Relaxed structures from a DFT study of Pt on Si's site at the perfect 60° dislocation in Si (Fd-3m)

They can include metastable forms and reference structures, such as a clean host or a free molecule. Learned potentials proposed many of the starting structures, and made any amorphous part.

The defect in the dipole's cell (PtSi575, charge +2), relaxed in r2SCAN:
576
Lattice="18.2425 -18.9558 -1.0481 21.6862 18.9558 0.6063 0 0 15.3992" pbc="T T T"
Si 23.906 -0.381 -0.225
Si 26.081 0.499 -0.236
Si 17.626 -2.758 -0.073
Si 19.82 -16.2 0.012
Si 22.105 -15.399 0.022
Si 20.056 -6.712 0.041
Si 22.271 -5.911 0.038
Si 15.474 -3.595 -0.003
Si 22.117 -3.542 -0.05
Si 24.335 -2.722 -0.031
Si 15.474 -15.432 0.067
Si 15.635 -13.081 0.137
Si 22.274 -13.029 0.069
Si 24.548 -12.263 0.107
Si 17.842 -12.248 0.087
Si 17.893 -9.887 0.103
Si 24.598 -9.866 0.102
Si 20.105 -9.078 0.076
Si 13.499 -6.833 0.142
Si 26.852 -6.63 0.11
Si 15.642 -5.948 0.079
Si 29.11 -3.262 0.124
Si 11.298 -3.175 0.137
Si 13.539 -9.152 0.173
Si 26.854 -9.061 0.159
Si 29.101 -5.729 0.173
Si 11.34 -9.886 0.345
Si 10.891 -0.927 0.325
Si 31.555 -2.627 0.374
Si 9.13 -6.144 0.478
Si 38.795 -0.424 0.52
Si 32.267 -0.327 0.515
Si 34.531 0.394 0.542
Si 6.915 -6.792 0.604
Si 9.145 -3.859 0.591
Si 34.942 2.731 0.737
Si 4.996 -2.745 0.758
Si 30.794 3.846 0.922
Si 33.022 6.765 0.886
Si 5.435 -0.409 0.97
Si 7.708 0.315 1.036
Si 1.144 0.411 0.976
Si 30.806 6.126 1.02
Si 8.398 2.624 1.131
Si 28.6 9.857 1.136
Si 29.191 0.798 1.313
Si 28.673 3.055 1.315
Si 10.839 3.295 1.336
Si 10.839 5.749 1.29
Si 26.459 6.774 1.305
Si 13.086 9.065 1.309
Si 26.408 9.102 1.292
Si 24.306 13.064 1.347
Si 17.674 5.914 1.427
Si 24.297 5.939 1.39
Si 13.092 6.639 1.354
Si 19.887 6.709 1.425
Si 19.836 9.073 1.398
Si 15.343 9.863 1.372
Si 22.047 9.878 1.372
Si 22.098 12.238 1.397
Si 15.391 12.258 1.374
Si 17.665 13.021 1.414
Si 24.464 15.417 1.424
Si 15.619 2.729 1.487
Si 22.309 2.748 1.531
Si 17.83 3.548 1.505
Si 24.456 3.592 1.475
Si 17.834 15.39 1.469
Si 20.119 16.188 1.479
Si 13.974 -0.452 1.665
Si 20.564 -0.406 1.698
Si 16.115 0.392 1.651
Si 22.755 0.411 1.693
Si 27.223 -0.295 1.774
Si 18.753 -15.4 1.947
Si 18.759 -3.561 1.867
Si 25.551 -3.496 1.929
Si 14.375 -2.802 1.914
Si 20.948 -2.754 1.853
Si 16.516 -16.238 1.975
Si 18.929 -13.038 2.003
Si 21.167 -12.236 1.994
Si 21.221 -9.866 2.001
Si 16.8 -9.094 2.033
Si 23.459 -9.076 2.016
Si 16.742 -6.739 2.005
Si 23.424 -6.695 1.976
Si 18.928 -5.922 1.958
Si 25.659 -5.88 2.012
Si 12.361 -3.906 2.043
Si 27.792 -2.613 1.993
Si 14.581 -12.258 2.07
Si 14.616 -9.922 2.096
Si 27.974 -9.913 2.103
Si 30.231 -6.607 2.126
Si 12.436 -6.187 2.118
Si 10.237 -9.164 2.305
Si 32.524 -5.883 2.25
Si 32.651 -3.5 2.298
Si 10.231 -6.864 2.367
Si 34.995 -2.765 2.359
Si 31.282 0.683 2.385
Si 5.868 -5.967 2.55
Si 8.129 -2.949 2.548
Si 35.519 -0.436 2.465
Si 37.779 0.377 2.469
Si 5.943 -3.64 2.654
Si 33.972 3.621 2.684
Si 10.845 -0.893 2.77
Si 31.774 2.942 2.784
Si 34.064 5.948 2.784
Si 2.19 -0.397 2.904
Si 4.476 0.407 2.937
Si 8.567 -0.665 2.957
Si 4.951 2.746 2.995
Si 29.715 6.83 2.984
Si 29.696 9.13 3.042
Si 7.297 3.47 3.058
Si 7.419 5.863 3.089
Si 27.558 6.018 3.226
Si 9.707 6.606 3.191
Si 11.962 9.912 3.213
Si 25.317 9.916 3.21
Si 12.145 2.629 3.315
Si 27.66 3.689 3.329
Si 14.282 5.881 3.299
Si 16.517 6.693 3.338
Si 23.191 6.73 3.311
Si 16.48 9.073 3.306
Si 23.136 9.084 3.291
Si 18.719 9.86 3.322
Si 18.774 12.229 3.337
Si 25.351 12.247 3.255
Si 21.014 13.03 3.33
Si 25.558 2.791 3.41
Si 14.392 3.498 3.375
Si 21.175 3.556 3.435
Si 21.006 5.916 3.354
Si 21.194 15.391 3.395
Si 23.437 16.22 3.374
Si 12.689 0.311 3.494
Si 18.989 2.749 3.451
Si 17.228 -0.418 3.612
Si 19.399 0.403 3.598
Si 23.923 -0.393 3.661
Si 26.088 0.482 3.675
Si 15.485 -3.598 3.84
Si 22.11 -3.552 3.801
Si 11.22 -2.992 3.85
Si 17.636 -2.762 3.781
Si 24.328 -2.74 3.822
Si 19.819 -16.198 3.865
Si 15.469 -15.434 3.91
Si 22.1 -15.394 3.871
Si 22.271 -13.027 3.919
Si 17.842 -12.252 3.937
Si 20.103 -9.084 3.925
Si 20.052 -6.717 3.888
Si 15.643 -5.953 3.933
Si 22.266 -5.92 3.887
Si 15.633 -13.078 3.979
Si 24.544 -12.263 3.955
Si 17.891 -9.89 3.953
Si 24.593 -9.87 3.951
Si 26.85 -9.071 4.009
Si 13.514 -6.872 4.046
Si 26.842 -6.647 3.962
Si 29.095 -5.761 4.027
Si 29.089 -3.313 3.977
Si 13.545 -9.182 4.052
Si 11.339 -9.906 4.2
Si 31.521 -2.653 4.208
Si 9.139 -6.094 4.317
Si 32.128 -0.332 4.299
Si 6.924 -6.757 4.449
Si 9.138 -3.797 4.416
Si 38.812 -0.432 4.384
Si 34.444 0.399 4.367
Si 5.019 -2.747 4.624
Si 34.932 2.73 4.578
Si 33.016 6.743 4.741
Si 1.135 0.415 4.826
Si 30.806 3.782 4.778
Si 5.533 -0.421 4.861
Si 30.802 6.078 4.871
Si 7.877 0.293 4.974
Si 8.43 2.63 4.992
Si 28.6 9.892 4.985
Si 10.845 5.753 5.144
Si 26.43 6.844 5.112
Si 26.397 9.156 5.119
Si 10.854 3.303 5.195
Si 24.294 5.943 5.232
Si 13.095 6.641 5.204
Si 13.087 9.067 5.159
Si 19.834 9.074 5.249
Si 15.345 9.859 5.225
Si 22.047 9.882 5.222
Si 15.395 12.249 5.229
Si 22.099 12.243 5.248
Si 24.312 13.058 5.204
Si 15.604 2.728 5.332
Si 28.719 2.963 5.298
Si 24.447 3.588 5.315
Si 17.669 5.911 5.277
Si 19.883 6.708 5.274
Si 17.668 13.013 5.267
Si 17.842 15.379 5.325
Si 24.478 15.415 5.286
Si 20.122 16.183 5.331
Si 22.297 2.751 5.372
Si 17.82 3.542 5.353
Si 13.842 -0.498 5.486
Si 20.545 -0.413 5.539
Si 16.011 0.379 5.481
Si 22.71 0.407 5.526
Si 18.756 -3.569 5.721
Si 20.942 -2.76 5.704
Si 27.248 -0.326 5.658
Si 16.507 -16.236 5.823
Si 18.748 -15.404 5.8
Si 21.164 -12.241 5.847
Si 23.417 -6.703 5.828
Si 18.932 -5.929 5.809
Si 12.288 -3.738 5.805
Si 25.54 -3.509 5.782
Si 14.377 -2.807 5.751
Si 27.788 -2.643 5.848
Si 18.924 -13.042 5.856
Si 14.592 -12.277 5.925
Si 21.217 -9.871 5.853
Si 16.802 -9.096 5.884
Si 23.456 -9.084 5.868
Si 16.746 -6.74 5.856
Si 12.388 -6.062 5.933
Si 25.652 -5.891 5.866
Si 14.629 -9.95 5.956
Si 27.974 -9.914 5.955
Si 30.23 -6.615 5.981
Si 10.24 -9.145 6.145
Si 32.521 -5.88 6.097
Si 32.645 -3.493 6.141
Si 10.222 -6.844 6.206
Si 34.99 -2.763 6.202
Si 35.481 -0.429 6.289
Si 37.758 0.38 6.308
Si 31.376 0.646 6.273
Si 5.884 -5.959 6.409
Si 8.19 -2.948 6.423
Si 29.092 0.873 6.395
Si 5.988 -3.629 6.519
Si 33.995 3.622 6.541
Si 31.809 2.933 6.65
Si 34.072 5.947 6.638
Si 2.166 -0.395 6.742
Si 4.435 0.417 6.751
Si 4.948 2.749 6.839
Si 29.707 6.845 6.816
Si 8.77 -0.722 6.915
Si 7.295 3.483 6.899
Si 7.417 5.87 6.935
Si 29.701 9.144 6.879
Si 27.5 6.167 7.045
Si 9.707 6.609 7.041
Si 27.572 3.886 7.093
Si 23.138 9.089 7.139
Si 11.963 9.908 7.066
Si 25.326 9.906 7.075
Si 25.365 12.244 7.113
Si 12.148 2.597 7.175
Si 25.554 2.791 7.239
Si 14.39 3.487 7.229
Si 14.279 5.873 7.151
Si 21.007 5.917 7.203
Si 16.515 6.688 7.191
Si 23.191 6.737 7.154
Si 16.479 9.068 7.159
Si 18.717 9.857 7.174
Si 18.771 12.226 7.192
Si 21.01 13.027 7.183
Si 21.186 15.388 7.249
Si 23.424 16.22 7.22
Si 18.983 2.748 7.297
Si 21.168 3.556 7.28
Si 17.209 -0.418 7.43
Si 12.754 0.284 7.417
Si 19.384 0.399 7.431
Si 23.812 -0.405 7.49
Si 25.951 0.439 7.471
Si 17.623 -2.759 7.625
Si 19.817 -16.203 7.718
Si 22.103 -15.403 7.725
Si 20.047 -6.722 7.742
Si 22.26 -5.926 7.739
Si 15.471 -3.597 7.696
Si 22.1 -3.56 7.652
Si 24.31 -2.74 7.668
Si 15.472 -15.438 7.77
Si 15.631 -13.086 7.84
Si 22.272 -13.033 7.771
Si 17.838 -12.254 7.789
Si 24.546 -12.268 7.808
Si 17.888 -9.893 7.805
Si 24.593 -9.873 7.803
Si 20.1 -9.087 7.777
Si 13.498 -6.834 7.842
Si 26.842 -6.648 7.813
Si 15.641 -5.95 7.779
Si 29.093 -3.307 7.83
Si 11.299 -3.174 7.837
Si 13.539 -9.153 7.873
Si 26.85 -9.073 7.861
Si 29.096 -5.759 7.88
Si 11.339 -9.885 8.044
Si 10.894 -0.926 8.024
Si 31.535 -2.644 8.06
Si 9.13 -6.141 8.179
Si 38.782 -0.424 8.243
Si 32.215 -0.338 8.196
Si 34.489 0.389 8.242
Si 6.915 -6.788 8.306
Si 9.146 -3.857 8.292
Si 34.939 2.723 8.437
Si 4.997 -2.745 8.46
Si 30.789 3.837 8.601
Si 33.021 6.766 8.582
Si 5.437 -0.409 8.671
Si 7.71 0.314 8.737
Si 1.136 0.409 8.688
Si 30.806 6.12 8.706
Si 29.033 0.914 8.843
Si 8.398 2.624 8.831
Si 28.597 9.862 8.839
Si 28.626 3.162 9
Si 10.84 3.294 9.036
Si 10.839 5.748 8.991
Si 26.43 6.816 9.017
Si 13.087 9.062 9.01
Si 26.395 9.133 9
Si 24.307 13.061 9.049
Si 24.432 3.599 9.138
Si 17.673 5.913 9.127
Si 24.281 5.947 9.079
Si 13.093 6.637 9.054
Si 19.886 6.709 9.124
Si 19.836 9.073 9.099
Si 15.343 9.862 9.076
Si 22.047 9.878 9.073
Si 22.098 12.238 9.097
Si 15.391 12.257 9.081
Si 17.665 13.021 9.119
Si 24.466 15.414 9.125
Si 15.617 2.728 9.187
Si 22.287 2.749 9.218
Si 17.827 3.547 9.205
Si 17.83 15.39 9.18
Si 20.116 16.187 9.186
Si 13.975 -0.453 9.367
Si 20.514 -0.415 9.4
Si 27.165 -0.299 9.409
Si 16.115 0.391 9.353
Si 22.683 0.406 9.391
Si 18.749 -3.569 9.567
Si 25.539 -3.497 9.626
Si 14.374 -2.804 9.615
Si 20.935 -2.76 9.553
Si 16.504 -16.241 9.682
Si 18.745 -15.403 9.651
Si 18.925 -13.041 9.705
Si 21.164 -12.238 9.696
Si 21.219 -9.869 9.702
Si 16.792 -9.101 9.734
Si 23.457 -9.079 9.717
Si 16.735 -6.746 9.706
Si 23.419 -6.699 9.676
Si 18.921 -5.93 9.659
Si 25.654 -5.881 9.713
Si 12.361 -3.908 9.744
Si 27.779 -2.608 9.683
Si 14.567 -12.269 9.77
Si 14.607 -9.931 9.796
Si 27.974 -9.916 9.806
Si 30.23 -6.617 9.831
Si 12.435 -6.191 9.818
Si 10.233 -9.169 10.005
Si 32.517 -5.875 9.953
Si 32.63 -3.485 10.003
Si 31.132 0.694 10.008
Si 10.229 -6.868 10.068
Si 34.976 -2.759 10.063
Si 8.13 -2.948 10.249
Si 35.443 -0.421 10.192
Si 37.731 0.38 10.183
Si 5.868 -5.967 10.252
Si 5.945 -3.64 10.355
Si 33.943 3.603 10.374
Si 10.848 -0.894 10.47
Si 31.741 2.915 10.467
Si 34.047 5.932 10.48
Si 2.194 -0.399 10.606
Si 4.479 0.407 10.638
Si 8.57 -0.665 10.657
Si 4.953 2.745 10.697
Si 29.709 6.817 10.676
Si 29.695 9.12 10.739
Si 7.298 3.47 10.759
Si 7.419 5.861 10.79
Si 27.536 6.048 10.926
Si 9.708 6.604 10.893
Si 11.963 9.905 10.916
Si 25.314 9.922 10.926
Si 12.146 2.628 11.016
Si 27.623 3.725 11.014
Si 14.283 5.879 11
Si 16.519 6.691 11.04
Si 23.188 6.728 11.012
Si 16.481 9.071 11.008
Si 23.135 9.082 10.992
Si 18.72 9.858 11.024
Si 18.775 12.227 11.039
Si 25.35 12.251 10.963
Si 21.016 13.027 11.032
Si 25.522 2.822 11.071
Si 14.393 3.496 11.077
Si 21.171 3.557 11.133
Si 21.003 5.917 11.056
Si 21.195 15.389 11.097
Si 23.439 16.217 11.076
Si 12.691 0.31 11.196
Si 18.986 2.747 11.152
Si 17.221 -0.422 11.322
Si 23.866 -0.394 11.33
Si 19.389 0.4 11.312
Si 26.004 0.509 11.276
Si 15.481 -3.605 11.542
Si 22.104 -3.552 11.5
Si 11.22 -2.994 11.55
Si 17.631 -2.767 11.483
Si 24.318 -2.729 11.514
Si 19.818 -16.198 11.564
Si 15.445 -15.438 11.611
Si 22.1 -15.393 11.571
Si 22.271 -13.026 11.619
Si 17.834 -12.255 11.636
Si 20.101 -9.084 11.625
Si 20.051 -6.718 11.589
Si 15.635 -5.963 11.634
Si 22.265 -5.918 11.587
Si 15.622 -13.082 11.679
Si 24.544 -12.261 11.655
Si 17.888 -9.892 11.653
Si 24.594 -9.868 11.651
Si 26.848 -9.069 11.71
Si 13.505 -6.886 11.746
Si 26.842 -6.643 11.66
Si 29.09 -5.761 11.724
Si 29.084 -3.314 11.661
Si 13.529 -9.201 11.752
Si 11.32 -9.936 11.898
Si 31.486 -2.629 11.909
Si 9.139 -6.097 12.017
Si 31.916 -0.268 12.033
Si 6.925 -6.763 12.148
Si 9.139 -3.799 12.117
Si 38.803 -0.43 12.077
Si 34.318 0.417 12.091
Si 5.021 -2.747 12.325
Si 34.897 2.73 12.28
Si 32.983 6.703 12.438
Si 1.131 0.415 12.521
Si 30.741 3.701 12.466
Si 5.538 -0.421 12.56
Si 30.764 6.016 12.561
Si 7.88 0.293 12.674
Si 8.432 2.63 12.692
Si 28.602 9.884 12.684
Si 10.846 5.753 12.845
Si 26.435 6.832 12.834
Si 26.4 9.148 12.831
Si 28.647 2.801 12.896
Si 10.855 3.303 12.895
Si 24.293 5.943 12.934
Si 13.096 6.64 12.905
Si 13.088 9.065 12.861
Si 15.344 9.862 12.924
Si 22.048 9.877 12.925
Si 22.1 12.238 12.95
Si 15.393 12.255 12.929
Si 24.312 13.059 12.91
Si 15.607 2.727 13.035
Si 24.446 3.591 13.012
Si 17.67 5.909 12.979
Si 19.885 6.705 12.978
Si 19.835 9.072 12.951
Si 17.667 13.016 12.966
Si 17.836 15.382 13.021
Si 24.48 15.415 12.988
Si 20.118 16.183 13.029
Si 22.298 2.755 13.07
Si 17.825 3.54 13.057
Si 13.841 -0.5 13.19
Si 20.559 -0.409 13.25
Si 27.239 -0.213 13.177
Si 16.01 0.378 13.189
Si 22.729 0.415 13.233
Si 18.759 -3.567 13.422
Si 20.945 -2.757 13.405
Si 16.501 -16.234 13.517
Si 18.745 -15.401 13.495
Si 21.168 -12.233 13.546
Si 23.433 -6.677 13.526
Si 18.931 -5.927 13.509
Si 12.287 -3.742 13.506
Si 25.564 -3.447 13.472
Si 14.375 -2.809 13.452
Si 27.83 -2.544 13.515
Si 18.926 -13.038 13.553
Si 14.583 -12.279 13.625
Si 21.224 -9.86 13.552
Si 16.799 -9.097 13.583
Si 23.466 -9.065 13.567
Si 16.746 -6.741 13.556
Si 12.386 -6.067 13.633
Si 25.674 -5.849 13.562
Si 14.625 -9.953 13.656
Si 27.975 -9.91 13.654
Si 30.23 -6.606 13.679
Si 10.238 -9.155 13.844
Si 32.519 -5.866 13.793
Si 32.637 -3.474 13.835
Si 10.221 -6.851 13.905
Si 34.985 -2.755 13.897
Si 35.458 -0.418 13.965
Si 37.746 0.383 13.993
Si 5.885 -5.961 14.107
Si 8.19 -2.949 14.122
Si 31.209 0.674 14.113
Si 5.988 -3.631 14.218
Si 33.971 3.616 14.245
Pt 28.901 0.906 14.319
Si 34.061 5.94 14.339
Si 2.17 -0.394 14.433
Si 4.438 0.418 14.446
Si 31.774 2.938 14.369
Si 4.95 2.751 14.537
Si 29.715 6.828 14.513
Si 8.768 -0.722 14.615
Si 7.297 3.485 14.598
Si 7.418 5.872 14.634
Si 29.701 9.13 14.576
Si 27.534 6.087 14.734
Si 9.707 6.611 14.74
Si 27.619 3.78 14.772
Si 23.142 9.083 14.843
Si 11.963 9.914 14.765
Si 25.33 9.901 14.782
Si 25.367 12.24 14.817
Si 12.149 2.597 14.875
Si 14.39 3.487 14.93
Si 14.28 5.872 14.852
Si 21.012 5.915 14.907
Si 16.515 6.688 14.89
Si 23.198 6.73 14.864
Si 16.478 9.068 14.857
Si 18.717 9.856 14.873
Si 18.771 12.225 14.889
Si 21.01 13.026 14.881
Si 21.186 15.387 14.944
Si 23.423 16.222 14.917
Si 18.994 2.748 15.002
Si 25.547 2.816 14.954
Si 21.182 3.554 14.988
Si 17.22 -0.415 15.135
Si 12.751 0.284 15.118
Si 19.399 0.401 15.14
